Relaxed structures from a DFT study of monolayer ZrS2 on a polar monolayer of α-In2Se3-type Ga2Se3; 1×1 on 1×1 cells, the polar layer strained to fit

They can include metastable forms, forms that only their symmetry keeps from distorting, and reference structures, such as a clean host or a free molecule. Many lattices were held, and may come from another functional.

A free-standing sheet (2 S and 1 Zr atoms), relaxed in r2SCAN+rVV10 with the lattice free:
3
Lattice="3.1841 -1.8383 0 3.1841 1.8383 0 0 0 17" pbc="T T F"
S 0 0 7.058
Zr 2.123 0 8.5
S 4.245 0 9.942

A free-standing sheet (2 Ga and 3 Se atoms), relaxed in r2SCAN+rVV10:
5
Lattice="3.1841 -1.8383 0 3.1841 1.8383 0 0 0 21" pbc="T T F"
Se 0 0 7.308
Ga 2.123 0 8.486
Se 2.123 0 10.804
Ga 4.245 0 12.423
Se 0 0 13.69

A free-standing sheet (2 S and 1 Zr atoms), relaxed in rev-vdW-DF2 with the lattice free:
3
Lattice="3.1687 -1.8295 0 3.1687 1.8295 0 0 0 17" pbc="T T F"
S 0 0 7.043
Zr 2.112 0 8.5
S 4.225 0 9.957

A free-standing sheet (2 Ga and 3 Se atoms), relaxed in rev-vdW-DF2:
5
Lattice="3.1687 -1.8295 0 3.1687 1.8295 0 0 0 21" pbc="T T F"
Se 0 0 7.248
Ga 2.112 0 8.469
Se 2.112 0 10.815
Ga 4.225 0 12.445
Se 0 0 13.748

A free-standing sheet (2 Ga, 2 S, 3 Se and 1 Zr atoms), loosely relaxed in rev-vdW-DF2:
8
Lattice="3.1687 -1.8295 0 3.1687 1.8295 0 0 0 27" pbc="T T F"
Se 4.225 0 7
Ga 0 0 8.222
Se 0 0 10.568
Ga 2.112 0 12.198
Se 4.225 0 13.505
S 4.225 0 17.062
Zr 0 0 18.52
S 2.112 0 19.976

A free-standing sheet (2 Ga, 2 S, 3 Se and 1 Zr atoms), loosely relaxed in rev-vdW-DF2:
8
Lattice="3.1687 -1.8295 0 3.1687 1.8295 0 0 0 27" pbc="T T F"
Se 4.225 0 7.254
Ga 0 0 8.475
Se 0 0 10.822
Ga 2.112 0 12.45
Se 4.225 0 13.757
S 2.112 0 16.863
Zr 4.225 0 18.325
S 0 0 19.779

A free-standing sheet (2 Ga, 2 S, 3 Se and 1 Zr atoms), loosely relaxed in rev-vdW-DF2:
8
Lattice="3.1687 -1.8295 0 3.1687 1.8295 0 0 0 27" pbc="T T F"
Se 4.225 0 7.286
Ga 0 0 8.507
Se 0 0 10.854
Ga 2.112 0 12.483
Se 4.225 0 13.789
S 2.112 0 16.808
Zr 0 0 18.27
S 4.225 0 19.726

A free-standing sheet (2 Ga, 2 S, 3 Se and 1 Zr atoms), loosely relaxed in rev-vdW-DF2:
8
Lattice="3.1687 -1.8295 0 3.1687 1.8295 0 0 0 27" pbc="T T F"
Se 4.225 0 7.257
Ga 0 0 8.478
Se 0 0 10.824
Ga 2.112 0 12.455
Se 4.225 0 13.76
S 0 0 16.858
Zr 4.225 0 18.319
S 2.112 0 19.774

A free-standing sheet (2 Ga, 2 S, 3 Se and 1 Zr atoms), loosely relaxed in rev-vdW-DF2:
8
Lattice="3.1687 -1.8295 0 3.1687 1.8295 0 0 0 27" pbc="T T F"
Se 4.225 0 7.001
Ga 0 0 8.223
Se 0 0 10.569
Ga 2.112 0 12.199
Se 4.225 0 13.507
S 4.225 0 17.06
Zr 2.112 0 18.519
S 0 0 19.974

A free-standing sheet (2 Ga, 2 S, 3 Se and 1 Zr atoms), relaxed in r2SCAN+rVV10:
8
Lattice="3.1841 -1.8383 0 3.1841 1.8383 0 0 0 27" pbc="T T F"
Se 4.245 0 7.332
Ga 0 0 8.51
Se 0 0 10.829
Ga 2.123 0 12.447
Se 4.245 0 13.714
S 0 0 16.816
Zr 2.123 0 18.26
S 4.245 0 19.701

A free-standing sheet (2 Ga, 2 S, 3 Se and 1 Zr atoms), loosely relaxed in rev-vdW-DF2:
8
Lattice="3.1687 -1.8295 0 3.1687 1.8295 0 0 0 27" pbc="T T F"
Se 2.112 0 7.276
Ga 0 0 8.589
Se 4.225 0 10.217
Ga 4.225 0 12.574
Se 2.112 0 13.786
S 4.225 0 16.805
Zr 0 0 18.278
S 2.112 0 19.732

A free-standing sheet (2 Ga, 2 S, 3 Se and 1 Zr atoms), loosely relaxed in rev-vdW-DF2:
8
Lattice="3.1687 -1.8295 0 3.1687 1.8295 0 0 0 27" pbc="T T F"
Se 2.112 0 6.976
Ga 0 0 8.286
Se 4.225 0 9.915
Ga 4.225 0 12.268
Se 2.112 0 13.486
S 2.112 0 17.089
Zr 4.225 0 18.554
S 0 0 20.009

A free-standing sheet (2 Ga, 2 S, 3 Se and 1 Zr atoms), loosely relaxed in rev-vdW-DF2:
8
Lattice="3.1687 -1.8295 0 3.1687 1.8295 0 0 0 27" pbc="T T F"
Se 2.112 0 7.248
Ga 0 0 8.562
Se 4.225 0 10.189
Ga 4.225 0 12.549
Se 2.112 0 13.759
S 0 0 16.85
Zr 2.112 0 18.324
S 4.225 0 19.776

A free-standing sheet (2 Ga, 2 S, 3 Se and 1 Zr atoms), loosely relaxed in rev-vdW-DF2:
8
Lattice="3.1687 -1.8295 0 3.1687 1.8295 0 0 0 27" pbc="T T F"
Se 2.112 0 6.974
Ga 0 0 8.284
Se 4.225 0 9.913
Ga 4.225 0 12.266
Se 2.112 0 13.483
S 2.112 0 17.092
Zr 0 0 18.558
S 4.225 0 20.012

A free-standing sheet (2 Ga, 2 S, 3 Se and 1 Zr atoms), loosely relaxed in rev-vdW-DF2:
8
Lattice="3.1687 -1.8295 0 3.1687 1.8295 0 0 0 27" pbc="T T F"
Se 2.112 0 7.24
Ga 0 0 8.554
Se 4.225 0 10.181
Ga 4.225 0 12.54
Se 2.112 0 13.753
S 4.225 0 16.863
Zr 2.112 0 18.336
S 0 0 19.788

A free-standing sheet (2 Ga, 2 S, 3 Se and 1 Zr atoms), relaxed in r2SCAN+rVV10:
8
Lattice="3.1841 -1.8383 0 3.1841 1.8383 0 0 0 27" pbc="T T F"
Se 2.123 0 7.322
Ga 0 0 8.595
Se 4.245 0 10.21
Ga 4.245 0 12.536
Se 2.123 0 13.707
S 0 0 16.821
Zr 4.245 0 18.272
S 2.123 0 19.712

A free-standing sheet (2 Ga, 2 S, 3 Se and 1 Zr atoms), relaxed in rev-vdW-DF2:
8
Lattice="3.1687 -1.8295 0 3.1687 1.8295 0 0 0 27" pbc="T T F"
Se 4.225 0 7.292
Ga 0 0 8.514
Se 0 0 10.86
Ga 2.112 0 12.49
Se 4.225 0 13.795
S 0 0 16.798
Zr 2.112 0 18.26
S 4.225 0 19.715

A free-standing sheet (2 Ga, 2 S, 3 Se and 1 Zr atoms), relaxed in rev-vdW-DF2:
8
Lattice="3.1687 -1.8295 0 3.1687 1.8295 0 0 0 27" pbc="T T F"
Se 2.112 0 7.285
Ga 0 0 8.598
Se 4.225 0 10.226
Ga 4.225 0 12.584
Se 2.112 0 13.795
S 0 0 16.79
Zr 4.225 0 18.263
S 2.112 0 19.716

A free-standing sheet (2 S and 1 Zr atoms), relaxed in optB86b-vdW with the lattice free:
3
Lattice="3.1647 -1.8271 0 3.1647 1.8271 0 0 0 17" pbc="T T F"
S 0 0 7.041
Zr 2.11 0 8.5
S 4.22 0 9.959

A free-standing sheet (2 Ga and 3 Se atoms), relaxed in optB86b-vdW:
5
Lattice="3.1647 -1.8271 0 3.1647 1.8271 0 0 0 21" pbc="T T F"
Se 0 0 7.25
Ga 2.11 0 8.472
Se 2.11 0 10.815
Ga 4.22 0 12.443
Se 0 0 13.747

A free-standing sheet (2 Ga, 2 S, 3 Se and 1 Zr atoms), relaxed in optB86b-vdW:
8
Lattice="3.1647 -1.8271 0 3.1647 1.8271 0 0 0 27" pbc="T T F"
Se 4.22 0 7.288
Ga 0 0 8.511
Se 0 0 10.855
Ga 2.11 0 12.483
Se 4.22 0 13.788
S 0 0 16.8
Zr 2.11 0 18.264
S 4.22 0 19.722

A free-standing sheet (2 Ga, 2 S, 3 Se and 1 Zr atoms), relaxed in optB86b-vdW:
8
Lattice="3.1647 -1.8271 0 3.1647 1.8271 0 0 0 27" pbc="T T F"
Se 2.11 0 7.283
Ga 0 0 8.597
Se 4.22 0 10.223
Ga 4.22 0 12.579
Se 2.11 0 13.79
S 0 0 16.788
Zr 4.22 0 18.263
S 2.11 0 19.718
